Relaxed structures: amorphous C56B26Si10N8 at 3.048 g/cm³

A learned potential made each cell by melting and quenching, and DFT then relaxed it at 0 K.

A cell of the glass, at a fixed density (26 B, 56 C, 8 N and 10 Si atoms), relaxed in r2SCAN+rVV10:
100
Lattice="9.0189 0 0 0 9.0189 0 0 0 9.0189" pbc="T T T"
C 8.411 3.52 0.022
C 1.665 6.948 0.012
C 2.685 8.112 0.087
C 5.758 5.727 0.233
C 8.21 1.319 0.447
Si 3.844 2.548 0.394
N 2.616 3.838 0.354
C 4.325 6.235 0.41
B 5.182 8.311 0.389
B 6.939 6.693 0.492
C 6.938 0.908 0.668
C 5.491 3.158 0.87
Si 8.467 4.984 1.044
C 8.696 2.487 1.155
B 1.743 6.337 1.447
B 6.199 1.983 1.596
B 5.853 4.668 1.624
B 2.353 8.242 1.622
N 3.177 1.689 1.701
Si 1.397 1.778 1.81
C 7.275 7.439 1.75
N 0.921 5.283 1.873
C 4.235 6.661 1.896
C 5 8.145 1.988
Si 2.221 4.258 2.22
C 1.289 0.107 2.323
C 7.666 2.864 2.313
C 7.352 4.355 2.381
C 2.841 6.955 2.377
Si 8.772 8.227 2.425
C 4.881 5.504 2.623
C 6.353 8.101 2.638
Si 4.226 0.67 2.672
C 6.905 1.86 3.099
C 5.445 1.969 3.168
N 1.465 2.863 3.219
B 7.293 0.355 3.26
B 3.855 4.431 3.301
C 4.568 3.062 3.847
B 7.665 4.922 3.832
C 2.579 6.765 3.857
B 1.69 0.17 4.018
C 0.103 7.42 4.002
N 3.227 0.682 4.141
Si 2.884 2.438 4.21
B 4.966 5.742 4.169
B 0.368 2.613 4.296
B 6.544 8.112 4.252
B 2.714 5.269 4.375
C 1.52 7.679 4.447
C 8.099 8.599 4.425
C 8.566 6.205 4.517
B 7.121 6.52 4.627
C 8.599 3.796 4.847
C 3.795 6.573 4.779
C 6.281 5.298 4.93
C 0.679 1.217 4.971
C 4.086 0.295 5.326
C 4.877 3.101 5.296
B 7.094 3.913 5.269
B 0.341 5.09 5.284
C 5.411 8.559 5.26
C 8.587 0.356 5.603
C 6.183 2.823 5.691
C 1.872 5.068 5.703
C 2.286 2.655 5.952
B 1.356 7.474 5.962
C 3.479 6.772 6.191
C 1.423 1.502 6.346
B 3.239 8.527 6.307
C 8.36 4.26 6.401
C 5.522 7.874 6.44
B 3.995 3.637 6.468
C 2.149 3.892 6.566
C 2.131 6.268 6.59
C 0.442 8.466 6.603
B 7.401 0.847 6.666
Si 4.592 1.586 6.725
Si 7.037 5.682 6.729
C 1.866 0.149 6.801
C 6.385 2.036 6.925
N 6.77 7.418 6.909
C 4.248 7.592 7.151
C 0.445 1.897 7.436
B 8.92 3.344 7.582
C 4.467 4.504 7.583
C 7.29 8.561 7.656
C 5.832 4.953 7.917
C 8.795 8.51 7.93
C 2.009 5.849 8.035
B 2.65 0.273 8.13
B 1.886 4.34 8.114
N 3.678 1.34 8.165
C 8.979 0.935 8.326
Si 6.575 3.287 8.414
B 3.46 5.107 8.67
B 0.191 7.24 8.692
C 4.078 7.553 8.67
N 8.201 6.237 8.867
C 6.519 8.798 8.92

A cell of the glass, at a fixed density (26 B, 56 C, 8 N and 10 Si atoms), relaxed in r2SCAN+rVV10:
100
Lattice="9.0189 0 0 0 9.0189 0 0 0 9.0189" pbc="T T T"
B 4.43 3.912 0.007
C 4.216 5.546 0.183
Si 2.49 6.191 0.35
B 7.909 6.58 0.388
B 0.188 3.613 0.476
B 5.58 7.644 0.466
C 1.73 3.699 0.707
Si 8.401 8.679 0.904
C 6.901 4.115 1.008
Si 1.939 1.082 1.134
Si 4.716 1.209 1.086
B 7.257 1.836 1.089
C 3.985 2.891 1.129
C 1.011 5.025 1.05
C 8.024 3.172 1.423
B 5.037 5.714 1.628
C 2.381 2.811 1.663
N 3.371 0.413 1.772
N 6.36 4.901 1.901
C 7.863 7.15 1.905
N 0.702 0.167 2.006
N 6.174 1.534 2.011
C 2.441 7.036 1.99
C 5.424 7.406 2.018
B 1.216 7.826 2.27
B 4.171 3.585 2.482
C 0.769 5.424 2.515
Si 3.781 7.998 2.535
C 0.061 6.824 2.701
C 6.671 7.527 2.658
C 4.02 5.11 2.755
C 8.405 3.225 2.93
B 2.404 5.762 2.946
B 6.038 2.381 3.22
C 1.913 2.743 3.189
C 8.733 4.671 3.29
B 6.978 4.765 3.297
B 0.303 0.711 3.478
C 0.402 2.318 3.466
C 4.633 2.754 3.746
C 7.169 3.131 3.785
C 2.573 1.628 3.935
C 0.206 7.42 3.997
C 3.938 1.512 4.106
C 6.915 7.936 4.062
C 4.647 5.331 4.19
N 3.646 7.976 4.335
C 8.335 8.617 4.283
B 4.519 0.144 4.546
C 1.594 0.823 4.537
Si 2.428 4.061 4.531
C 6.141 5.421 4.503
N 2.374 5.892 4.513
C 4.231 3.925 4.779
B 3.826 6.479 4.971
C 6.816 6.675 5.04
B 1.222 6.754 4.994
C 5.889 8.664 5.002
Si 8.903 4.503 5.116
B 0.63 2.052 5.153
C 7.332 3.482 5.249
Si 2.245 8.448 5.359
N 1.212 3.401 5.638
C 6.676 0.568 5.724
C 6.264 4.459 5.714
C 8.099 0.166 5.764
N 0.473 5.936 6.016
C 4.882 3.719 6.084
C 5.895 7.449 6.116
B 8.015 6.416 6.185
C 8.653 1.542 6.319
C 6.253 1.634 6.472
B 4.799 2.138 6.487
C 7.435 2.566 6.46
C 4.534 6.911 6.538
C 7.044 5.11 6.831
C 8.172 7.941 6.785
C 3.556 1.219 6.864
B 1.214 3.708 7.099
B 1.632 6.008 7.09
B 3.919 4.446 7.308
C 2.401 4.737 7.291
C 6.782 7.878 7.363
C 7.5 3.768 7.539
Si 3.753 8.422 7.52
B 2.401 1.808 7.63
C 4.72 5.796 7.656
B 8.894 1.356 7.919
C 2.122 7.293 7.891
B 6.394 0.23 8.036
C 8.927 3.974 7.993
C 6.166 5.537 7.974
Si 0.572 8.213 8.024
B 2.558 3.519 8.296
C 1.293 1.025 8.407
C 6.622 6.897 8.56
C 6.356 4.122 8.664
C 7.595 0.973 8.85
C 5.052 8.967 8.812
B 8.999 5.331 8.967

A cell of the glass, at a fixed density (26 B, 56 C, 8 N and 10 Si atoms), relaxed in r2SCAN+rVV10:
100
Lattice="9.0189 0 0 0 9.0189 0 0 0 9.0189" pbc="T T T"
C 2.296 7.84 0.077
C 1.599 6.459 0.224
Si 8.775 6.806 0.223
B 0.178 0.582 0.385
C 3.734 3.512 0.357
C 5.239 3.413 0.627
C 0.536 4.052 0.89
B 5.587 1.915 0.978
B 4.347 8.855 0.991
C 6.875 1.106 1.107
C 8.289 3.594 1.053
C 5.003 6.39 1.06
Si 7.028 8.362 1.155
B 2.94 1.919 1.349
C 2.94 8.253 1.327
N 5.379 7.716 1.495
C 4.419 1.259 1.64
B 2.942 4.205 1.64
C 1.545 5.994 1.586
C 0.627 0.951 1.82
N 7.977 6.971 1.794
C 1.429 4.555 1.896
C 5.807 3.906 1.988
C 1.68 1.724 2.204
C 5.242 5.384 2.182
B 7.477 3.616 2.412
C 3.929 4.864 2.562
C 2.645 7.854 2.617
C 1.441 6.888 2.742
B 7.254 0.923 2.795
B 8.994 7.718 2.863
C 8.921 0.331 2.954
B 4.358 1.866 2.984
B 7.598 6.094 3.02
B 5.424 7.563 3.079
C 5.518 2.985 3.277
C 8.2 4.688 3.32
C 6.009 6.083 3.279
C 6.975 2.351 3.389
B 0.796 4.478 3.397
C 3.854 7.598 3.641
C 1.748 1.856 3.681
C 6.302 8.904 3.66
C 3.801 4.432 3.884
C 3.224 1.33 3.954
C 1.411 5.93 3.969
B 2.772 8.788 3.959
N 8.312 7.022 4.098
C 0.711 0.821 4.304
C 1.361 3.215 4.277
C 5.083 3.968 4.439
Si 3.15 6.106 4.463
C 5.976 5.272 4.607
Si 4.845 0.018 4.735
B 7.689 2.402 4.702
B 2.668 3.83 4.691
B 7.424 4.696 4.797
C 1.556 8.718 4.944
C 0.41 6.359 4.963
Si 7.242 8.085 4.97
C 3.952 1.477 5.326
C 8.901 1.588 5.319
C 0.793 2.802 5.645
B 4.388 3.03 5.664
C 7.479 3.512 5.78
C 8.717 5.328 5.81
B 0.755 7.663 5.774
N 5.701 7.996 6.048
Si 5.387 6.19 6.143
C 2.948 3.675 6.232
C 3.601 6.143 6.191
C 8.843 3.83 6.314
N 8.349 8.04 6.364
C 1.964 8.377 6.506
B 3.052 1.434 6.552
C 1.96 2.577 6.573
Si 6.07 2.675 6.582
B 3.054 7.372 6.846
Si 8.437 0.69 6.945
B 2.776 5.043 6.89
Si 8.003 6.316 7.177
C 6.679 1.111 7.429
B 5.629 8.956 7.373
N 6.379 5.804 7.512
C 8.875 3.725 7.779
B 1.943 0.099 7.945
C 3.361 0.995 7.99
B 1.577 2.461 8.061
N 0.714 1.156 8.167
Si 6.231 4.198 8.245
C 1.944 5.229 8.237
C 3.6 7.488 8.297
C 4.398 8.839 8.353
C 0.94 4.158 8.544
C 7.818 3.288 8.706
B 7.128 1.806 8.797
B 3.393 4.933 8.806
C 2.936 2.219 8.884
C 4.181 6.252 9.009
N 8.37 8.447 9.006

A cell of the glass, at a fixed density (26 B, 56 C, 8 N and 10 Si atoms), relaxed in r2SCAN+rVV10:
100
Lattice="9.0189 0 0 0 9.0189 0 0 0 9.0189" pbc="T T T"
C 2.149 7.229 0.126
C 2.477 4.818 0.183
Si 2.087 0.971 0.33
N 5.705 6.022 0.314
C 8.201 8.691 0.412
C 7.879 0.953 0.513
B 0.392 3.18 0.547
C 6.97 3.714 0.535
C 3.065 6.143 0.524
B 4.566 8.654 0.484
C 3.868 0.939 0.711
B 3.147 3.463 0.839
B 5.782 4.585 0.788
N 8.432 6.2 0.86
C 1.857 8.271 1.032
B 1.589 4.259 1.223
C 1.809 2.609 1.306
C 8.066 3.208 1.402
Si 0.131 7.657 1.502
C 4.494 3.938 1.555
B 5.831 6.763 1.65
C 4.644 1.527 1.734
C 7.781 1.725 1.657
C 5.127 8.097 1.813
B 7.966 5.731 2.131
C 3.37 6.179 2.057
B 6.36 1.671 2.24
C 5.063 2.747 2.192
B 2.713 8.559 2.263
C 5.44 0.387 2.499
C 1.212 5.03 2.466
C 4.147 5.016 2.462
C 6.532 5.866 2.62
C 3.886 7.537 2.59
C 8.209 3.675 2.847
C 2.172 5.844 2.955
B 8.018 1.422 3.147
Si 1.635 2.196 3.098
C 8.924 4.967 3.07
C 2.349 0.534 3.447
B 6.008 2.631 3.556
C 8.916 2.553 3.607
C 6.088 4.966 3.554
B 6.321 8.702 3.587
C 6.976 3.824 3.811
C 4.62 4.912 3.802
Si 0.07 7.976 3.838
Si 4.15 0.827 3.878
C 7.7 0.152 3.963
C 4.069 7.664 4.074
N 2.41 3.216 4.22
C 2.257 6.029 4.396
C 8.676 5.198 4.524
C 5.295 8.112 4.522
C 4.869 2.318 4.584
B 3.824 3.543 4.616
C 1.649 8.697 4.597
B 3.605 5.373 4.834
C 8.643 6.583 4.926
B 2.724 7.463 4.896
C 8.949 2.973 5.067
C 7.782 4.086 5.099
B 1.405 3.581 5.171
B 0.964 5.742 5.251
B 7.59 0.815 5.355
C 8.658 1.766 5.949
C 5.634 8.269 5.943
C 3.508 4.461 6.096
C 6.456 7.038 6.146
C 7.958 7.05 6.064
Si 0.788 0.33 6.217
C 5.774 5.881 6.195
C 6.406 0.484 6.3
Si 5.28 2.019 6.273
C 2.076 4.185 6.413
B 6.764 4.57 6.402
N 3.031 7.253 6.421
B 4.236 5.857 6.664
N 3.829 1.186 6.774
C 1.179 5.313 6.794
Si 4.097 8.508 6.908
C 8.795 7.868 6.963
B 2.585 1.713 7.185
C 5.75 3.467 7.229
B 8.528 2.205 7.416
B 4.313 4.107 7.418
N 7.755 5.241 7.413
Si 1.525 6.958 7.397
C 2.003 3.134 7.492
B 0.024 4.622 7.473
C 7.018 0.353 7.568
N 1.706 0.637 7.676
C 0.52 3.204 8.024
C 7.762 8.187 8.117
C 7.349 1.505 8.298
B 6.614 2.919 8.369
C 3.097 3.782 8.367
N 4.524 7.889 8.38
B 4.418 6.389 8.555
Si 7.301 6.387 8.566

A cell of the glass, at a fixed density (26 B, 56 C, 8 N and 10 Si atoms), relaxed in r2SCAN+rVV10:
100
Lattice="9.0189 0 0 0 9.0189 0 0 0 9.0189" pbc="T T T"
C 8.793 5.832 0.143
Si 7.176 0.26 0.174
C 6.189 3.984 0.153
B 4.417 8.439 0.242
B 3.733 6.043 0.347
C 3.88 2.69 0.588
C 1.304 3.877 0.635
C 5.444 0.53 0.667
C 1.17 5.339 0.68
C 0.906 0.776 0.755
C 2.37 0.731 0.867
B 0.172 8.346 0.91
B 0.041 3.058 0.998
C 4.895 3.752 1.051
N 4.037 4.956 1.245
B 7.338 4.166 1.344
C 7.875 5.688 1.384
C 6.783 6.752 1.4
C 3.039 1.859 1.634
C 0.336 1.757 1.781
B 7.572 8.069 1.847
B 1.658 2.675 1.983
B 1.133 6.06 2.158
C 0.036 7.656 2.361
Si 5.427 0.916 2.452
B 5.496 3.611 2.498
Si 3.076 4.717 2.64
C 8.689 6.113 2.561
B 5.979 7.264 2.608
C 7.063 3.666 2.791
C 3.646 1.195 3.031
N 1.861 3.581 3.047
Si 8.166 1.061 3.075
B 3.239 7.454 3.072
C 6.623 8.65 3.13
C 2.784 8.96 3.145
C 6.541 2.275 3.173
C 2.263 6.233 3.155
C 4.708 6.826 3.297
N 4.466 4.067 3.493
C 0.285 8.542 3.543
C 1.512 0.289 3.628
C 8.339 5.67 3.848
C 7.53 4.461 3.996
B 4.907 5.387 4.141
B 2.035 2.861 4.324
C 3.521 1.987 4.477
C 1.2 1.515 4.561
B 4.488 3.114 4.618
B 6.206 2.126 4.744
B 6.88 8.429 4.729
N 8.746 1.74 4.767
C 6.266 4.858 4.818
Si 1.882 5.841 4.926
B 8.619 7.909 4.89
C 8.819 6.269 5.045
Si 4.489 7.408 5.009
Si 8.668 3.549 5.273
N 1.448 3.998 5.308
C 5.827 3.464 5.437
N 3.837 5.665 5.407
C 6.421 0.855 5.602
C 1.784 0.739 5.675
B 7.964 0.681 5.699
C 3.213 1.093 5.728
C 6.161 7.254 5.748
B 1.197 8.327 5.671
N 2.087 7.243 5.861
C 6.533 5.776 5.978
C 4.1 8.906 5.989
B 8.038 5.77 6.392
C 8.839 8.621 6.453
C 5.402 0.346 6.656
B 3.022 7.993 6.712
C 5.834 3.677 6.848
B 4.081 5.273 6.826
C 6.113 8.093 6.898
C 3.265 1.928 7.034
B 1.118 0.365 7.111
Si 1.477 3.945 7.069
C 5.686 5.129 7.08
C 8.599 3.977 7.179
B 8.314 7.722 7.588
C 2.089 2.335 7.762
C 2.836 4.928 7.813
C 8.017 5.259 7.92
C 2.245 8.36 7.923
C 6.146 2.943 8.009
C 6.879 7.838 8.026
C 0.861 1.498 8.139
Si 4.819 1.626 8.17
Si 8.106 2.359 8.274
C 6.449 5.274 8.353
C 1.586 7.205 8.445
C 0.204 7.227 8.748
B 2.619 3.466 8.788
C 2.252 6.003 8.865
B 6.127 6.7 8.997
N 4.658 7.063 8.959
C 3.024 8.962 9.007

A cell of the glass, at a fixed density (26 B, 56 C, 8 N and 10 Si atoms), relaxed in r2SCAN+rVV10:
100
Lattice="9.0189 0 0 0 9.0189 0 0 0 9.0189" pbc="T T T"
C 5.1 4.828 0.015
C 7.763 3.836 0.075
C 7.656 0.007 0.362
Si 0.438 3.615 0.45
C 6.128 7.214 0.354
C 7.523 7.703 0.597
B 4.527 2.34 0.689
B 7.44 5.293 0.73
C 8.453 6.633 0.691
C 5.364 3.648 0.789
C 3.917 8.86 0.847
C 5.094 0.944 0.87
C 3.035 2.632 0.902
C 2.39 0.12 1.009
C 0.671 1.812 0.995
C 2.07 1.547 1.069
B 6.833 3.374 1.128
C 5.404 7.113 1.594
B 2.558 4.019 1.672
C 1.169 4.693 1.7
B 4.276 3.615 1.939
C 4.234 7.83 1.856
Si 0.701 6.436 2.01
Si 6.376 0.993 2.263
B 8.983 2.214 2.281
C 7.421 2.564 2.324
C 6.783 5.276 2.278
B 1.881 8.15 2.287
C 5.773 6.185 2.508
C 3.138 7.242 2.59
B 3.298 4.433 3.005
N 7.383 8.816 2.97
B 1.502 4.033 3.149
C 4.515 3.508 3.436
C 3.481 5.996 3.353
B 8.6 0.212 3.525
N 3.099 1.29 3.513
C 1.05 8.796 3.539
C 0.806 2.568 3.567
C 7.471 3.26 3.602
C 6.891 4.577 3.611
Si 3.958 8.846 3.643
N 5.395 0.984 3.733
B 1.712 1.273 3.731
C 4.958 5.983 3.713
C 0.308 6.38 3.889
B 4.291 2.071 4.046
C 5.374 4.549 4.117
C 1.311 5.304 4.341
Si 6.68 0.183 4.622
B 8.464 2.638 4.627
C 2.715 5.827 4.642
Si 7.623 6.074 4.565
C 0.654 7.686 4.554
N 8.241 1.066 4.799
B 5.133 6.907 5.043
N 6.583 7.479 4.977
B 1.135 4.007 5.125
C 3.396 4.614 5.304
C 4.005 8.109 5.259
C 2.533 3.626 5.587
C 4.876 4.492 5.562
B 2.875 7.099 5.599
C 4.254 1.94 5.83
C 8.989 3.431 5.9
C 0.295 7.911 5.871
C 2.909 2.339 5.994
Si 0.307 0.679 6.12
B 4.496 0.409 6.229
B 5.226 3.134 6.211
N 6.155 0.413 6.282
C 5.125 5.784 6.335
C 7.726 5.81 6.373
C 1.876 1.512 6.562
C 8.483 4.606 6.725
C 8.447 7.154 6.843
Si 6.6 7.764 6.84
N 6.382 3.058 7.031
C 2.493 6.559 6.987
B 0.72 2.593 7.068
B 3.834 5.778 7.19
C 6.362 5.89 7.179
Si 1.123 5.298 7.365
C 3.632 0.091 7.492
Si 6.829 1.488 7.461
C 2.343 0.486 7.568
N 8.609 1.401 7.571
B 7.398 3.967 7.627
C 1.506 3.663 8.028
B 0.093 6.883 8.311
B 1.741 7.148 8.358
C 5.631 8.178 8.408
B 3.295 6.742 8.497
C 4.145 8.171 8.492
C 3.805 5.041 8.582
C 1.488 8.847 8.661
B 2.798 3.791 8.757
C 6.231 5.774 8.761
C 6.237 0.495 8.887
B 0.029 0.692 8.952
